Relaxed point defects in ZnTiO3 (R-3)

Each is one defect in a periodic cell, named by the atoms that it adds and removes. Nearby atoms may have rearranged, and its site needn't be the most stable one. Unless it was free, the lattice is the bulk crystal's, which may come from another functional.

One interstitial Ni atom (NiO48Ti16Zn16, charge +1, atomic moments summing to 1 μB), relaxed in r2SCAN:
81
Lattice="-5.0711 -8.7833 0 -10.1421 0 0 -5.0711 -2.9278 -9.2494" pbc="T T T"
Ti -15.216 -8.78 -8.959
Ti -10.169 -8.727 -8.978
Ti -7.598 -4.4 -9.003
Ti -12.701 -4.316 -8.961
O -9.166 -10.095 -8.17
O -16.911 -8.909 -8.158
O -11.845 -8.919 -8.179
O -14.521 -7.228 -8.154
O -6.643 -5.772 -8.179
O -14.402 -4.539 -8.158
O -6.931 -2.843 -8.18
O -14.236 -10.158 -8.15
O -9.481 -7.22 -8.07
O -11.762 -5.723 -8.088
O -9.268 -4.499 -8.1
O -12.004 -2.796 -8.128
Zn -5.083 -2.879 -7.509
Zn -12.697 -7.327 -7.298
Zn -7.612 -7.297 -7.304
Zn -10.162 -2.904 -7.282
Zn -12.695 -10.259 -6.589
Zn -17.725 -10.221 -6.584
Zn -15.203 -5.867 -6.586
Zn -10.132 -5.889 -6.421
O -10.83 -10.31 -5.804
O -5.972 -4.25 -5.806
O -13.611 -3.032 -5.793
O -15.905 -10.34 -5.708
O -13.512 -8.642 -5.725
O -8.444 -8.642 -5.697
O -16.183 -7.412 -5.722
O -11.11 -7.448 -5.69
O -13.356 -5.969 -5.741
O -8.287 -5.941 -5.696
O -10.969 -4.239 -5.716
O -8.571 -3.007 -5.679
Ti -15.198 -8.787 -4.913
Ti -10.113 -8.807 -4.869
Ti -12.658 -4.446 -4.912
Ti -7.62 -4.392 -4.866
Ti -5.051 -2.968 -4.685
Ti -12.65 -7.366 -4.342
Ti -7.588 -7.327 -4.338
Ti -10.145 -2.934 -4.325
O -4.132 -4.397 -3.687
O -11.681 -8.736 -3.502
O -6.596 -8.694 -3.523
O -14.334 -7.532 -3.534
O -9.277 -7.513 -3.516
O -11.959 -5.804 -3.541
O -6.896 -5.793 -3.511
O -9.147 -4.313 -3.508
O -11.847 -3.125 -3.513
O -6.672 -3.112 -3.505
O -4.379 -1.48 -3.529
O -9.442 -1.409 -3.515
Zn -5.061 -5.953 -2.727
Zn -10.124 -5.878 -2.687
Zn -7.607 -1.498 -2.689
Zn -2.509 -1.446 -2.736
Ni -4.912 -3.156 -2.32
Zn -15.223 -8.791 -1.941
Zn -10.16 -8.752 -1.907
Zn -12.585 -4.413 -1.913
Zn -7.641 -4.399 -1.897
O -8.314 -8.863 -1.123
O -13.425 -8.812 -1.064
O -11.013 -7.123 -1.097
O -5.928 -7.138 -1.109
O -8.604 -5.95 -1.107
O -13.683 -5.893 -1.136
O -10.797 -4.462 -1.103
O -5.78 -4.404 -1.068
O -3.422 -2.808 -1.082
O -8.454 -2.737 -1.103
O -11.145 -1.555 -1.118
O -6.103 -1.442 -1.001
Ti -12.702 -7.266 -0.292
Ti -7.614 -7.32 -0.303
Ti -10.13 -2.916 -0.285
Ti -5.135 -2.819 -0.017

One interstitial Ni atom (NiO48Ti16Zn16, charge +3, atomic moments summing to 1 μB), loosely relaxed in r2SCAN:
81
Lattice="-5.0711 -8.7833 0 -10.1421 0 0 -5.0711 -2.9278 -9.2494" pbc="T T T"
Ti -10.185 -5.807 -9.09
Ti -15.221 -8.783 -8.951
Ti -10.124 -8.802 -9.019
Ti -12.738 -4.356 -9.008
Ti -7.579 -4.335 -9.011
O -9.161 -10.125 -8.168
O -11.82 -8.906 -8.218
O -14.539 -7.228 -8.151
O -6.675 -5.771 -8.221
O -14.386 -4.563 -8.159
O -11.989 -2.85 -8.184
O -6.923 -2.836 -8.162
O -14.219 -10.148 -8.145
O -16.913 -8.951 -8.147
O -9.446 -7.255 -8.096
O -11.758 -5.757 -8.08
O -9.265 -4.508 -8.091
Zn -5.072 -2.908 -7.563
Zn -12.708 -7.358 -7.295
Zn -7.577 -7.311 -7.302
Zn -10.172 -2.889 -7.294
Zn -12.705 -10.259 -6.574
Zn -17.717 -10.213 -6.582
Zn -15.182 -5.898 -6.585
Zn -10.139 -5.879 -6.314
O -10.837 -10.315 -5.782
O -5.946 -4.28 -5.787
O -13.596 -3.03 -5.797
O -15.886 -10.343 -5.727
O -8.463 -8.664 -5.659
O -13.512 -8.619 -5.73
O -16.205 -7.422 -5.732
O -11.121 -7.445 -5.71
O -8.288 -5.951 -5.715
O -13.365 -5.937 -5.693
O -10.968 -4.224 -5.718
O -8.537 -3.017 -5.657
Ti -15.203 -8.787 -4.927
Ti -10.159 -8.768 -4.858
Ti -7.632 -4.452 -4.866
Ti -12.616 -4.431 -4.869
Ti -5.026 -2.981 -4.787
Ti -7.591 -7.367 -4.326
Ti -12.691 -7.342 -4.33
Ti -10.111 -2.916 -4.329
O -4.138 -4.281 -3.557
O -11.679 -8.71 -3.509
O -6.595 -8.704 -3.517
O -14.356 -7.509 -3.528
O -9.294 -7.525 -3.511
O -11.962 -5.785 -3.533
O -6.907 -5.793 -3.53
O -9.113 -4.311 -3.506
O -11.809 -3.114 -3.526
O -4.389 -1.553 -3.459
O -9.446 -1.384 -3.519
O -6.589 -3.047 -3.443
Zn -5.068 -5.897 -2.753
Zn -10.129 -5.869 -2.679
Zn -2.484 -1.467 -2.738
Zn -7.635 -1.447 -2.714
Ni -5.07 -2.93 -2.314
Zn -15.224 -8.775 -1.949
Zn -10.143 -8.745 -1.875
Zn -12.647 -4.412 -1.915
Zn -7.656 -4.392 -1.889
O -5.751 -4.306 -1.169
O -3.551 -2.813 -1.185
O -13.391 -8.858 -1.096
O -8.305 -8.85 -1.098
O -10.998 -7.133 -1.1
O -5.918 -7.118 -1.117
O -13.674 -5.932 -1.119
O -8.617 -5.938 -1.111
O -10.836 -4.476 -1.109
O -8.473 -2.745 -1.103
O -6.002 -1.578 -1.071
O -11.169 -1.548 -1.122
Ti -12.662 -7.3 -0.298
Ti -7.62 -7.275 -0.301
Ti -10.171 -2.943 -0.299

One interstitial Co atom (CoO48Ti16Zn16, charge +3), loosely relaxed in r2SCAN:
81
Lattice="-5.0711 -8.7833 0 -10.1421 0 0 -5.0711 -2.9278 -9.2494" pbc="T T T"
Ti -10.139 -5.852 -9.128
Ti -15.204 -8.779 -8.951
Ti -10.097 -8.839 -9.012
Ti -12.732 -4.392 -9.017
Ti -7.572 -4.334 -9.012
O -9.138 -10.157 -8.156
O -11.802 -8.914 -8.213
O -6.651 -5.764 -8.213
O -14.359 -4.567 -8.161
O -11.952 -2.878 -8.221
O -6.91 -2.838 -8.158
O -14.204 -10.146 -8.143
O -16.894 -8.964 -8.149
O -9.42 -7.278 -8.108
O -14.526 -7.227 -8.147
O -11.728 -5.762 -8.102
O -9.262 -4.524 -8.098
Zn -5.064 -2.93 -7.532
Zn -12.691 -7.353 -7.304
Zn -7.561 -7.313 -7.305
Zn -10.159 -2.887 -7.308
Zn -17.724 -10.202 -6.576
Zn -12.71 -10.238 -6.578
Zn -15.18 -5.879 -6.575
Zn -10.128 -5.838 -6.356
O -10.847 -10.273 -5.775
O -5.936 -4.246 -5.78
O -13.616 -3.012 -5.787
O -15.887 -10.324 -5.736
O -13.517 -8.588 -5.733
O -8.464 -8.638 -5.666
O -16.207 -7.404 -5.738
O -11.126 -7.391 -5.726
O -13.385 -5.891 -5.664
O -8.285 -5.929 -5.723
O -10.98 -4.202 -5.726
O -8.544 -3.003 -5.666
Ti -15.205 -8.771 -4.931
Ti -10.17 -8.708 -4.868
Ti -12.606 -4.374 -4.87
Ti -7.629 -4.436 -4.866
Ti -5.062 -2.914 -4.756
Ti -12.705 -7.292 -4.333
Ti -7.588 -7.35 -4.333
Ti -10.1 -2.897 -4.336
O -11.684 -8.672 -3.534
O -6.597 -8.688 -3.521
O -14.363 -7.483 -3.527
O -9.295 -7.496 -3.516
O -6.91 -5.775 -3.533
O -11.982 -5.742 -3.515
O -9.121 -4.296 -3.514
O -4.186 -4.195 -3.454
O -11.805 -3.086 -3.537
O -6.607 -3.033 -3.457
O -9.443 -1.363 -3.528
O -4.39 -1.519 -3.448
Zn -5.081 -5.881 -2.733
Zn -10.133 -5.846 -2.679
Zn -2.485 -1.454 -2.734
Zn -7.625 -1.419 -2.737
Co -5.062 -2.919 -2.318
Zn -15.206 -8.773 -1.952
Zn -10.112 -8.741 -1.901
Zn -12.645 -4.42 -1.898
Zn -7.639 -4.389 -1.895
O -5.733 -4.319 -1.185
O -3.519 -2.807 -1.177
O -5.937 -1.643 -1.178
O -13.357 -8.881 -1.118
O -8.285 -8.846 -1.095
O -10.975 -7.139 -1.11
O -5.901 -7.126 -1.115
O -13.655 -5.952 -1.1
O -8.599 -5.933 -1.107
O -10.827 -4.476 -1.106
O -8.463 -2.753 -1.1
O -11.149 -1.543 -1.119
Ti -12.63 -7.326 -0.301
Ti -7.607 -7.273 -0.297
Ti -10.168 -2.944 -0.3

One interstitial Co atom (CoO48Ti16Zn16, charge +1, atomic moments summing to 2 μB), relaxed in r2SCAN:
81
Lattice="-5.0711 -8.7833 0 -10.1421 0 0 -5.0711 -2.9278 -9.2494" pbc="T T T"
Ti -10.146 -5.859 -9.221
Ti -15.213 -8.79 -8.961
Ti -10.169 -8.799 -8.993
Ti -12.671 -4.371 -8.999
Ti -7.59 -4.418 -8.998
O -9.159 -10.158 -8.174
O -16.905 -8.944 -8.156
O -11.841 -8.945 -8.17
O -14.509 -7.246 -8.155
O -6.621 -5.782 -8.17
O -14.355 -4.57 -8.174
O -6.928 -2.856 -8.173
O -11.971 -2.848 -8.173
O -14.235 -10.171 -8.149
O -9.446 -7.283 -8.086
O -11.725 -5.755 -8.084
O -9.264 -4.545 -8.081
Zn -5.079 -2.938 -7.492
Zn -12.688 -7.338 -7.288
Zn -7.587 -7.32 -7.291
Zn -10.156 -2.919 -7.287
Zn -17.737 -10.232 -6.59
Zn -12.695 -10.25 -6.587
Zn -15.198 -5.869 -6.588
Zn -10.133 -5.85 -6.385
O -10.837 -10.287 -5.792
O -5.947 -4.241 -5.797
O -13.628 -3.032 -5.794
O -15.916 -10.324 -5.723
O -13.52 -8.626 -5.72
O -8.442 -8.626 -5.708
O -16.19 -7.4 -5.728
O -11.124 -7.413 -5.705
O -13.382 -5.94 -5.705
O -8.284 -5.931 -5.703
O -10.997 -4.217 -5.703
O -8.59 -3.005 -5.706
Ti -15.214 -8.783 -4.916
Ti -10.115 -8.771 -4.884
Ti -12.683 -4.416 -4.877
Ti -7.619 -4.369 -4.88
Ti -5.065 -2.927 -4.656
Ti -12.671 -7.341 -4.334
Ti -7.59 -7.307 -4.336
Ti -10.157 -2.927 -4.333
O -4.11 -4.302 -3.563
O -6.735 -3.072 -3.566
O -4.361 -1.414 -3.561
O -11.681 -8.711 -3.512
O -6.604 -8.677 -3.524
O -14.351 -7.502 -3.525
O -9.284 -7.48 -3.527
O -11.974 -5.785 -3.524
O -6.897 -5.767 -3.512
O -9.158 -4.305 -3.522
O -11.84 -3.093 -3.51
O -9.463 -1.387 -3.526
Zn -10.14 -5.859 -2.682
Zn -5.057 -5.892 -2.714
Zn -7.641 -1.459 -2.723
Zn -2.507 -1.432 -2.726
Co -5.07 -2.928 -2.312
Zn -15.212 -8.784 -1.945
Zn -10.154 -8.747 -1.913
Zn -12.639 -4.4 -1.905
Zn -7.634 -4.427 -1.904
O -13.379 -8.857 -1.105
O -8.315 -8.876 -1.118
O -5.929 -7.164 -1.1
O -11.004 -7.139 -1.102
O -8.608 -5.966 -1.104
O -13.673 -5.931 -1.118
O -10.819 -4.471 -1.102
O -5.78 -4.448 -1.068
O -8.442 -2.767 -1.119
O -3.404 -2.787 -1.062
O -11.123 -1.554 -1.105
O -6.031 -1.556 -1.065
Ti -12.687 -7.302 -0.294
Ti -7.622 -7.339 -0.293
Ti -10.123 -2.931 -0.295

One interstitial Co atom (CoO48Ti16Zn16, charge -1), loosely relaxed in r2SCAN:
81
Lattice="-5.0711 -8.7833 0 -10.1421 0 0 -5.0711 -2.9278 -9.2494" pbc="T T T"
Ti -12.695 -4.385 -8.952
Ti -7.683 -4.402 -8.985
Ti -15.202 -8.817 -8.948
Ti -10.113 -8.752 -8.903
O -14.503 -7.251 -8.166
O -11.744 -5.801 -8.219
O -9.341 -4.556 -8.179
O -6.929 -2.869 -8.156
O -14.232 -10.172 -8.128
O -9.125 -10.175 -8.14
O -11.822 -8.968 -8.142
O -16.89 -8.938 -8.147
O -9.429 -7.224 -8.107
O -6.656 -5.759 -8.144
O -14.39 -4.541 -8.114
O -11.976 -2.849 -8.142
Zn -12.669 -7.343 -7.32
Zn -7.593 -7.31 -7.292
Zn -10.135 -2.942 -7.299
Zn -5.089 -2.909 -7.334
Zn -17.733 -10.242 -6.573
Zn -10.067 -5.842 -6.567
Zn -12.671 -10.309 -6.511
Zn -15.185 -5.836 -6.542
O -10.776 -10.264 -5.804
O -16.137 -7.414 -5.753
O -5.889 -4.204 -5.768
O -15.907 -10.34 -5.736
O -13.499 -8.654 -5.748
O -8.408 -8.609 -5.739
O -11.087 -7.394 -5.749
O -13.353 -5.946 -5.745
O -8.259 -5.931 -5.713
O -10.991 -4.274 -5.73
O -8.625 -3.053 -5.742
O -13.607 -3.01 -5.741
Ti -15.202 -8.807 -4.921
Ti -10.084 -8.778 -4.921
Ti -12.677 -4.392 -4.897
Ti -7.49 -4.382 -4.784
Ti -12.613 -7.341 -4.419
Ti -7.571 -7.272 -4.378
Ti -10.1 -2.967 -4.389
Ti -5.015 -2.9 -4.404
O -6.832 -2.758 -3.76
O -14.278 -7.599 -3.563
O -6.749 -5.818 -3.553
O -11.627 -8.654 -3.54
O -6.586 -8.698 -3.548
O -9.242 -7.456 -3.536
O -11.993 -5.808 -3.53
O -9.179 -4.36 -3.514
O -4.051 -4.338 -3.524
O -11.803 -3.108 -3.543
O -9.459 -1.423 -3.528
O -4.321 -1.334 -3.549
Zn -10.205 -5.933 -2.707
Co -6.071 -4.105 -2.723
Zn -2.508 -1.468 -2.74
Zn -7.634 -1.337 -2.653
Zn -4.847 -6.126 -2.61
Zn -10.112 -8.789 -1.952
Zn -15.248 -8.874 -1.94
Zn -12.649 -4.362 -1.942
Zn -8.096 -4.326 -1.772
O -8.309 -8.856 -1.089
O -13.415 -8.819 -1.096
O -10.992 -7.167 -1.094
O -5.889 -7.22 -1.083
O -8.618 -6.014 -1.074
O -13.618 -5.934 -1.087
O -10.817 -4.465 -1.099
O -3.394 -2.77 -1.111
O -8.573 -2.626 -1.074
O -11.188 -1.573 -1.106
O -6.123 -1.464 -1.094
O -5.709 -4.595 -0.998
Ti -5.132 -2.927 -0.365
Ti -12.67 -7.325 -0.26
Ti -7.557 -7.344 -0.255
Ti -10.226 -2.904 -0.212

One interstitial Co atom (CoO48Ti16Zn16, atomic moments summing to 2.9 μB), relaxed in r2SCAN:
81
Lattice="-5.0711 -8.7833 0 -10.1421 0 0 -5.0711 -2.9278 -9.2494" pbc="T T T"
Ti -10.135 -5.855 -9.225
Ti -15.212 -8.787 -8.968
Ti -10.172 -8.782 -9.004
Ti -12.659 -4.381 -9.001
Ti -7.606 -4.428 -9.004
O -14.237 -10.171 -8.151
O -9.161 -10.156 -8.176
O -16.902 -8.941 -8.154
O -11.843 -8.945 -8.164
O -14.508 -7.246 -8.153
O -6.613 -5.785 -8.168
O -14.355 -4.561 -8.179
O -6.921 -2.855 -8.176
O -11.976 -2.842 -8.164
O -9.428 -7.282 -8.092
O -11.731 -5.761 -8.087
O -9.267 -4.528 -8.074
Zn -5.079 -2.934 -7.488
Zn -12.685 -7.339 -7.284
Zn -7.584 -7.316 -7.285
Zn -10.162 -2.917 -7.285
Zn -12.698 -10.254 -6.593
Zn -17.739 -10.232 -6.595
Zn -15.192 -5.871 -6.592
Zn -10.133 -5.854 -6.389
O -10.854 -10.288 -5.786
O -5.945 -4.26 -5.804
O -13.622 -3.026 -5.791
O -15.917 -10.324 -5.724
O -13.523 -8.63 -5.723
O -8.439 -8.626 -5.713
O -16.188 -7.399 -5.726
O -11.121 -7.415 -5.702
O -13.377 -5.946 -5.713
O -8.291 -5.931 -5.702
O -10.998 -4.226 -5.699
O -8.598 -3.002 -5.709
Ti -15.213 -8.783 -4.909
Ti -10.11 -8.788 -4.873
Ti -12.694 -4.406 -4.875
Ti -7.606 -4.358 -4.873
Ti -5.077 -2.932 -4.653
Ti -12.666 -7.339 -4.342
Ti -7.595 -7.301 -4.344
Ti -10.153 -2.935 -4.339
O -4.104 -4.316 -3.558
O -11.689 -8.71 -3.508
O -6.607 -8.678 -3.53
O -14.351 -7.501 -3.529
O -9.285 -7.471 -3.525
O -11.973 -5.789 -3.522
O -6.898 -5.772 -3.507
O -9.168 -4.312 -3.518
O -11.838 -3.091 -3.511
O -6.757 -3.079 -3.544
O -9.463 -1.387 -3.526
O -4.36 -1.394 -3.548
Zn -10.143 -5.859 -2.685
Zn -5.058 -5.895 -2.714
Zn -7.644 -1.457 -2.711
Zn -2.507 -1.433 -2.722
Co -5.07 -2.93 -2.313
Zn -15.211 -8.784 -1.943
Zn -10.154 -8.747 -1.915
Zn -12.637 -4.402 -1.918
Zn -7.634 -4.426 -1.906
O -13.38 -8.854 -1.106
O -8.314 -8.87 -1.122
O -5.926 -7.172 -1.103
O -11.003 -7.141 -1.099
O -8.604 -5.964 -1.098
O -13.665 -5.932 -1.12
O -10.819 -4.473 -1.102
O -5.781 -4.466 -1.08
O -8.445 -2.768 -1.117
O -3.383 -2.781 -1.084
O -11.114 -1.548 -1.109
O -6.036 -1.542 -1.07
Ti -12.689 -7.303 -0.286
Ti -7.617 -7.341 -0.285
Ti -10.129 -2.925 -0.289

One interstitial Co atom (CoO48Ti16Zn16, charge +2, atomic moments summing to 3 μB), relaxed in r2SCAN:
81
Lattice="-5.0711 -8.7833 0 -10.1421 0 0 -5.0711 -2.9278 -9.2494" pbc="T T T"
Ti -10.15 -5.829 -9.134
Ti -15.207 -8.777 -8.958
Ti -10.15 -8.786 -9.008
Ti -12.687 -4.35 -9.005
Ti -7.577 -4.383 -9.011
O -14.219 -10.153 -8.153
O -9.148 -10.131 -8.178
O -16.898 -8.935 -8.157
O -11.825 -8.925 -8.19
O -14.508 -7.227 -8.158
O -6.628 -5.769 -8.194
O -14.354 -4.556 -8.176
O -11.966 -2.837 -8.184
O -6.92 -2.844 -8.177
O -9.44 -7.264 -8.073
O -11.729 -5.739 -8.071
O -9.252 -4.52 -8.075
Zn -5.067 -2.913 -7.546
Zn -12.689 -7.339 -7.288
Zn -7.573 -7.306 -7.297
Zn -10.152 -2.894 -7.291
Zn -17.722 -10.213 -6.594
Zn -12.695 -10.245 -6.589
Zn -15.183 -5.871 -6.594
Zn -10.132 -5.856 -6.334
O -10.828 -10.288 -5.809
O -5.945 -4.249 -5.807
O -13.61 -3.029 -5.811
O -15.901 -10.322 -5.725
O -13.511 -8.617 -5.726
O -8.442 -8.626 -5.692
O -16.19 -7.396 -5.731
O -11.121 -7.422 -5.704
O -13.372 -5.93 -5.698
O -8.277 -5.923 -5.706
O -10.984 -4.21 -5.707
O -8.568 -2.998 -5.689
Ti -15.203 -8.772 -4.925
Ti -10.117 -8.765 -4.875
Ti -12.65 -4.417 -4.876
Ti -7.62 -4.385 -4.872
Ti -5.047 -2.939 -4.748
Ti -12.667 -7.338 -4.331
Ti -7.581 -7.315 -4.331
Ti -10.139 -2.91 -4.331
O -4.13 -4.27 -3.565
O -4.369 -1.459 -3.558
O -11.673 -8.709 -3.51
O -6.596 -8.675 -3.522
O -14.344 -7.5 -3.528
O -9.281 -7.487 -3.523
O -11.967 -5.775 -3.529
O -6.896 -5.761 -3.515
O -9.137 -4.294 -3.52
O -11.83 -3.091 -3.515
O -6.665 -3.057 -3.539
O -9.456 -1.375 -3.525
Zn -5.054 -5.893 -2.734
Zn -10.128 -5.85 -2.684
Zn -7.64 -1.451 -2.728
Zn -2.499 -1.432 -2.737
Co -5.062 -2.92 -2.316
Zn -15.209 -8.771 -1.947
Zn -10.147 -8.731 -1.898
Zn -12.625 -4.387 -1.907
Zn -7.63 -4.408 -1.893
O -8.304 -8.862 -1.118
O -13.37 -8.848 -1.104
O -10.994 -7.122 -1.104
O -5.916 -7.136 -1.109
O -13.664 -5.913 -1.124
O -8.601 -5.948 -1.11
O -10.811 -4.462 -1.108
O -5.758 -4.381 -1.075
O -3.46 -2.784 -1.093
O -8.437 -2.746 -1.119
O -5.996 -1.571 -1.068
O -11.131 -1.544 -1.113
Ti -12.671 -7.284 -0.301
Ti -7.616 -7.308 -0.303
Ti -10.128 -2.928 -0.302

One interstitial Co atom (CoO48Ti16Zn16, charge +4, atomic moments summing to 1 μB), loosely relaxed in r2SCAN:
81
Lattice="-5.0711 -8.7833 0 -10.1421 0 0 -5.0711 -2.9278 -9.2494" pbc="T T T"
Ti -10.158 -5.833 -9.07
Ti -10.09 -8.85 -9.008
Ti -12.759 -4.382 -9.01
Ti -7.556 -4.314 -9.001
Ti -15.205 -8.78 -8.95
O -9.136 -10.155 -8.152
O -11.801 -8.904 -8.224
O -6.658 -5.766 -8.223
O -14.371 -4.565 -8.154
O -11.952 -2.878 -8.225
O -6.909 -2.828 -8.152
O -14.197 -10.144 -8.147
O -16.896 -8.965 -8.149
O -9.418 -7.272 -8.117
O -14.532 -7.223 -8.149
O -11.74 -5.757 -8.091
O -9.258 -4.511 -8.1
Zn -5.065 -2.923 -7.552
Zn -12.702 -7.357 -7.304
Zn -7.558 -7.316 -7.31
Zn -10.158 -2.876 -7.306
Zn -17.71 -10.195 -6.577
Zn -12.712 -10.233 -6.572
Zn -15.18 -5.893 -6.575
Zn -10.133 -5.846 -6.328
O -10.851 -10.279 -5.765
O -5.938 -4.258 -5.782
O -13.6 -3.012 -5.792
O -15.879 -10.327 -5.734
O -13.516 -8.584 -5.733
O -8.467 -8.647 -5.658
O -16.214 -7.407 -5.735
O -11.133 -7.397 -5.731
O -13.386 -5.89 -5.658
O -8.289 -5.94 -5.73
O -10.968 -4.202 -5.728
O -8.538 -3.001 -5.659
Ti -15.205 -8.77 -4.933
Ti -10.178 -8.701 -4.874
Ti -7.641 -4.454 -4.881
Ti -12.58 -4.386 -4.873
Ti -5.041 -2.934 -4.813
Ti -7.587 -7.358 -4.332
Ti -12.713 -7.302 -4.332
Ti -10.096 -2.887 -4.331
O -11.678 -8.679 -3.53
O -6.589 -8.682 -3.519
O -14.361 -7.49 -3.522
O -9.298 -7.509 -3.517
O -6.92 -5.765 -3.531
O -11.98 -5.742 -3.521
O -9.112 -4.295 -3.518
O -4.213 -4.198 -3.459
O -11.81 -3.087 -3.536
O -9.444 -1.361 -3.521
O -6.567 -3.008 -3.422
O -4.382 -1.562 -3.429
Zn -10.129 -5.851 -2.685
Zn -5.089 -5.899 -2.741
Zn -7.635 -1.404 -2.725
Zn -2.459 -1.445 -2.732
Co -5.062 -2.92 -2.317
Zn -15.207 -8.77 -1.945
Zn -10.106 -8.722 -1.892
Zn -12.633 -4.436 -1.913
Zn -7.664 -4.394 -1.901
O -5.742 -4.277 -1.205
O -3.558 -2.832 -1.211
O -5.912 -1.641 -1.175
O -13.356 -8.881 -1.113
O -8.275 -8.858 -1.102
O -10.978 -7.132 -1.111
O -5.899 -7.113 -1.116
O -13.661 -5.944 -1.103
O -8.606 -5.939 -1.113
O -10.825 -4.479 -1.112
O -8.457 -2.752 -1.099
O -11.155 -1.544 -1.115
Ti -12.626 -7.32 -0.301
Ti -7.61 -7.265 -0.3
Ti -10.171 -2.953 -0.303
